Relaxed structures: Fm-3m Al(111) on P-3m1 BaMg2P2(10-11)

21 cells of Al(111) on 4 of BaMg2P2(10-11), with [10-1] along [1-210]; the film is strained by +3.1% and −0.7% in the plane and −0.7% along its normal. The learned potential PET-MAD placed the film on the substrate, for up to three pairs of terminations. DFT then relaxed up to 6 Å on each side of the interface, with the rest of the substrate held and the rest of the film rigid, and the same atoms of each slab alone.

The interface (Al126Ba28Mg56P56), relaxed in r2SCAN+rVV10:
266
Lattice="8.7 0 0 -4.35 16.9263 0 0 0 50.4" pbc="T T F"
Mg 0 3.185 7.423
Mg 4.351 3.185 7.423
Mg -2.175 11.648 7.423
Mg 2.175 11.648 7.423
P 2.177 4.409 7.816
P 6.527 4.409 7.816
P 0.002 12.872 7.816
P 4.352 12.872 7.816
Ba 0.002 6.896 7.925
Ba 4.353 6.896 7.925
Ba -2.173 15.359 7.925
Ba 2.178 15.359 7.925
P 0 0.82 8.266
P 4.35 0.82 8.266
P -2.175 9.283 8.266
P 2.175 9.283 8.266
Mg 2.176 1.991 9.09
Mg 6.527 1.991 9.09
Mg 0.001 10.454 9.09
Mg 4.351 10.454 9.09
Mg 2.175 4.851 10.403
Mg 6.525 4.851 10.403
Mg 0 13.314 10.403
Mg 4.35 13.314 10.403
P 0 6.1 11.157
P 4.349 6.1 11.157
P -2.175 14.563 11.157
P 2.175 14.563 11.157
Ba 0 0.071 11.409
Ba 4.35 0.071 11.409
Ba -2.175 8.535 11.409
Ba 2.175 8.535 11.409
P 2.174 2.526 11.623
P 6.524 2.526 11.623
P -0.001 10.989 11.623
P 4.349 10.989 11.623
Mg 0 3.758 12.367
Mg 4.35 3.758 12.367
Mg -2.175 12.221 12.367
Mg 2.175 12.221 12.367
Mg 0 6.539 13.789
Mg 4.35 6.539 13.789
Mg -2.175 15.002 13.789
Mg 2.175 15.002 13.789
P 2.175 7.778 14.576
P 6.525 7.778 14.576
P 0 16.241 14.576
P 4.35 16.241 14.576
Ba 2.175 1.755 14.765
Ba 6.525 1.755 14.765
Ba 0 10.219 14.765
Ba 4.35 10.219 14.765
P 0 4.196 14.954
P 4.35 4.196 14.954
P -2.175 12.66 14.954
P 2.175 12.66 14.954
Mg 2.175 5.435 15.74
Mg 6.525 5.435 15.74
Mg 0 13.898 15.74
Mg 4.35 13.898 15.74
Mg 2.175 8.216 17.163
Mg 6.525 8.216 17.163
Mg 0 16.679 17.163
Mg 4.35 16.679 17.163
P 2.175 0.991 17.949
P 6.525 0.991 17.949
P 0 9.455 17.949
P 4.35 9.455 17.949
Ba 0 3.432 18.138
Ba 4.35 3.432 18.138
Ba -2.175 11.896 18.138
Ba 2.175 11.896 18.138
P 2.175 5.873 18.327
P 6.525 5.873 18.327
P 0 14.336 18.327
P 4.35 14.336 18.327
Mg 0 7.112 19.114
Mg 4.35 7.112 19.114
Mg -2.175 15.575 19.114
Mg 2.175 15.575 19.114
Mg 2.175 1.43 20.536
Mg 6.525 1.43 20.536
Mg 0 9.893 20.536
Mg 4.35 9.893 20.536
P 0 2.668 21.323
P 4.35 2.668 21.323
P -2.175 11.131 21.323
P 2.175 11.131 21.323
Ba 2.175 5.109 21.512
Ba 6.525 5.109 21.512
Ba 0 13.572 21.512
Ba 4.35 13.572 21.512
P 0 7.55 21.701
P 4.35 7.55 21.701
P -2.175 16.013 21.701
P 2.175 16.013 21.701
Mg 0 0.326 22.487
Mg 4.35 0.326 22.487
Mg -2.175 8.789 22.487
Mg 2.175 8.789 22.487
Mg 0 3.107 23.909
Mg 4.35 3.107 23.909
Mg -2.175 11.57 23.909
Mg 2.175 11.57 23.909
P 6.514 4.352 24.616
P 2.185 4.336 24.662
P -0.003 12.827 24.652
P 4.346 12.799 24.741
Ba -0.002 6.807 24.849
Ba 4.351 6.802 24.885
Ba -2.183 15.283 24.894
Ba 2.175 15.281 24.895
P 0.01 0.749 25.093
P 4.344 0.748 25.104
P -2.185 9.209 25.079
P 2.179 9.209 25.077
Mg 2.174 1.986 25.814
Mg 6.534 1.984 25.794
Mg -0.004 10.426 25.79
Mg 4.347 10.403 25.832
Mg 6.605 4.803 27.137
Mg 2.114 4.843 27.193
Mg -0.024 13.213 27.198
Mg 4.334 13.247 27.302
P -0.008 6.053 27.935
P 2.128 14.466 28.046
P 4.349 5.994 28.07
P -2.178 14.467 28.05
P 6.593 2.469 28.283
P -0.018 10.881 28.294
P 2.159 2.529 28.397
Ba -2.123 8.4 28.442
Ba 2.095 8.409 28.422
P 4.332 10.863 28.428
Ba 4.354 0.1 28.467
Ba 8.675 0.093 28.538
Mg 4.436 3.57 28.825
Mg -0.053 3.821 29.129
Mg -2.119 11.995 29.147
Mg 2.083 12.002 29.12
Al -2.088 14.695 30.425
Al 1.935 14.713 30.417
Al 4.301 5.861 30.542
Al 2.407 2.848 30.91
Al 4.261 10.327 30.909
Al 5.345 3.156 31.589
Al 1.355 5.35 31.602
Al 7.061 5.382 31.619
Al -0.113 12.879 31.628
Al 1.687 0.325 31.694
Al 6.738 0.419 31.653
Al -0.347 2.76 31.744
Al -0.112 7.774 31.66
Al 2.805 7.835 31.746
Al 5.659 7.893 31.743
Al -1.539 10.239 31.697
Al 1.313 10.216 31.667
Al 4.244 15.113 31.715
Al -3.057 12.584 31.818
Al 2.813 12.561 31.823
Al -0.091 15.86 31.811
Al 1.351 2.182 33.932
Al 4.172 2.199 33.922
Al 2.779 4.606 33.928
Al 4.219 16.732 33.934
Al 7.031 2.169 34.018
Al -0.147 4.569 33.957
Al 5.621 4.625 33.96
Al -1.59 7 33.986
Al 1.321 6.989 33.985
Al 4.213 7.018 33.981
Al -0.125 9.418 33.998
Al 2.778 9.45 33.987
Al 5.656 9.454 33.995
Al 1.31 11.85 33.987
Al -1.572 11.856 33.987
Al -3.03 14.291 34.009
Al -0.13 14.255 34.008
Al 2.769 14.286 34.015
Al -1.55 16.671 34.04
Al 1.299 16.675 34.031
Al 4.213 11.817 34.061
Al -0.136 1.406 36.283
Al 2.764 1.406 36.283
Al 5.664 1.406 36.283
Al 1.315 3.824 36.283
Al 4.215 3.824 36.283
Al 7.114 3.824 36.283
Al -0.136 6.242 36.283
Al 2.764 6.242 36.283
Al 5.665 6.242 36.283
Al -1.586 8.66 36.283
Al 1.314 8.66 36.283
Al 4.215 8.66 36.283
Al -0.135 11.078 36.283
Al 2.765 11.078 36.283
Al 5.664 11.078 36.283
Al -1.586 13.496 36.283
Al 1.314 13.496 36.283
Al 4.214 13.496 36.283
Al -3.036 15.914 36.283
Al -0.136 15.914 36.283
Al 2.764 15.914 36.283
Al 1.315 0.6 38.564
Al 4.215 0.6 38.564
Al 7.114 0.6 38.564
Al -0.136 3.018 38.564
Al 2.764 3.018 38.564
Al 5.664 3.018 38.564
Al 1.314 5.436 38.564
Al 4.215 5.436 38.564
Al 7.114 5.436 38.564
Al -0.136 7.854 38.564
Al 2.764 7.854 38.564
Al 5.664 7.854 38.564
Al -1.586 10.272 38.564
Al 1.314 10.272 38.564
Al 4.214 10.272 38.564
Al -3.036 12.69 38.564
Al -0.136 12.69 38.564
Al 2.764 12.69 38.564
Al -1.586 15.108 38.564
Al 1.314 15.108 38.564
Al 4.215 15.108 38.564
Al 1.316 2.231 40.839
Al 4.216 2.231 40.839
Al 7.116 2.231 40.839
Al -0.134 4.649 40.839
Al 2.766 4.649 40.839
Al 5.666 4.649 40.839
Al -1.584 7.067 40.839
Al 1.316 7.067 40.839
Al 4.216 7.067 40.839
Al -0.134 9.485 40.839
Al 2.766 9.485 40.839
Al 5.666 9.485 40.839
Al -1.584 11.903 40.839
Al 1.316 11.903 40.839
Al 4.216 11.903 40.839
Al -3.034 14.321 40.839
Al -0.134 14.321 40.839
Al 2.766 14.321 40.839
Al -1.584 16.739 40.839
Al 1.316 16.739 40.839
Al 4.216 16.739 40.839
Al -0.138 1.433 43.141
Al 2.762 1.433 43.141
Al 5.662 1.433 43.141
Al 1.312 3.851 43.141
Al 4.212 3.851 43.141
Al 7.112 3.851 43.141
Al -0.138 6.269 43.141
Al 2.762 6.269 43.141
Al 5.662 6.269 43.141
Al -1.588 8.687 43.141
Al 1.312 8.687 43.141
Al 4.212 8.687 43.141
Al -0.138 11.105 43.141
Al 2.762 11.105 43.141
Al 5.662 11.105 43.141
Al -1.588 13.523 43.141
Al 1.312 13.523 43.141
Al 4.212 13.523 43.141
Al -3.038 15.941 43.141
Al -0.138 15.941 43.141
Al 2.762 15.941 43.141

The strained slab of Fm-3m Al(111) alone (Al126), relaxed in r2SCAN+rVV10:
126
Lattice="8.7 0 0 -4.35 16.9263 0 0 0 25.6" pbc="T T F"
Al 1.28 0.473 7.042
Al 4.18 0.473 7.042
Al 7.08 0.473 7.042
Al -0.17 2.891 7.042
Al 2.73 2.891 7.042
Al 5.63 2.891 7.042
Al 1.28 5.309 7.042
Al 4.18 5.309 7.042
Al 7.08 5.309 7.042
Al -0.17 7.728 7.042
Al 2.73 7.728 7.042
Al 5.63 7.728 7.042
Al -1.62 10.146 7.042
Al 1.28 10.146 7.042
Al 4.18 10.146 7.042
Al -3.071 12.564 7.042
Al -0.17 12.564 7.042
Al 2.73 12.564 7.042
Al -1.62 14.982 7.042
Al 1.28 14.982 7.042
Al 4.18 14.982 7.042
Al 1.282 2.105 9.371
Al 4.182 2.105 9.371
Al 7.082 2.105 9.371
Al -0.168 4.523 9.371
Al 2.732 4.523 9.371
Al 5.632 4.523 9.371
Al -1.618 6.941 9.371
Al 1.282 6.941 9.371
Al 4.182 6.941 9.371
Al -0.168 9.359 9.371
Al 2.732 9.359 9.371
Al 5.632 9.359 9.371
Al -1.618 11.778 9.371
Al 1.282 11.778 9.371
Al 4.182 11.778 9.371
Al -3.068 14.196 9.371
Al -0.168 14.196 9.371
Al 2.732 14.196 9.371
Al -1.618 16.614 9.371
Al 1.282 16.614 9.371
Al 4.182 16.614 9.371
Al -0.165 1.321 11.66
Al 2.735 1.321 11.66
Al 5.635 1.321 11.66
Al 1.285 3.739 11.66
Al 4.185 3.739 11.66
Al 7.085 3.739 11.66
Al -0.165 6.157 11.66
Al 2.735 6.157 11.66
Al 5.635 6.157 11.66
Al -1.615 8.575 11.66
Al 1.285 8.575 11.66
Al 4.185 8.575 11.66
Al -0.165 10.993 11.66
Al 2.735 10.993 11.66
Al 5.635 10.993 11.66
Al -1.615 13.411 11.66
Al 1.285 13.411 11.66
Al 4.185 13.411 11.66
Al -3.065 15.829 11.66
Al -0.165 15.829 11.66
Al 2.735 15.829 11.66
Al 1.285 0.515 13.941
Al 4.185 0.515 13.941
Al 7.085 0.515 13.941
Al -0.165 2.933 13.941
Al 2.735 2.933 13.941
Al 5.635 2.933 13.941
Al 1.285 5.351 13.941
Al 4.185 5.351 13.941
Al 7.085 5.351 13.941
Al -0.165 7.769 13.941
Al 2.735 7.769 13.941
Al 5.635 7.769 13.941
Al -1.615 10.187 13.941
Al 1.285 10.187 13.941
Al 4.185 10.187 13.941
Al -3.065 12.605 13.941
Al -0.165 12.605 13.941
Al 2.735 12.605 13.941
Al -1.615 15.023 13.941
Al 1.285 15.023 13.941
Al 4.185 15.023 13.941
Al 1.286 2.146 16.216
Al 4.186 2.146 16.216
Al 7.086 2.146 16.216
Al -0.164 4.564 16.216
Al 2.736 4.564 16.216
Al 5.636 4.564 16.216
Al -1.614 6.982 16.216
Al 1.286 6.982 16.216
Al 4.186 6.982 16.216
Al -0.164 9.4 16.216
Al 2.736 9.4 16.216
Al 5.636 9.4 16.216
Al -1.614 11.818 16.216
Al 1.286 11.818 16.216
Al 4.186 11.818 16.216
Al -3.064 14.236 16.216
Al -0.164 14.236 16.216
Al 2.736 14.236 16.216
Al -1.614 16.654 16.216
Al 1.286 16.654 16.216
Al 4.186 16.654 16.216
Al -0.167 1.348 18.518
Al 2.733 1.348 18.518
Al 5.633 1.348 18.518
Al 1.283 3.766 18.518
Al 4.183 3.766 18.518
Al 7.083 3.766 18.518
Al -0.167 6.184 18.518
Al 2.733 6.184 18.518
Al 5.633 6.184 18.518
Al -1.617 8.602 18.518
Al 1.283 8.602 18.518
Al 4.183 8.602 18.518
Al -0.167 11.02 18.518
Al 2.733 11.02 18.518
Al 5.633 11.02 18.518
Al -1.617 13.438 18.518
Al 1.283 13.438 18.518
Al 4.183 13.438 18.518
Al -3.067 15.856 18.518
Al -0.167 15.856 18.518
Al 2.733 15.856 18.518
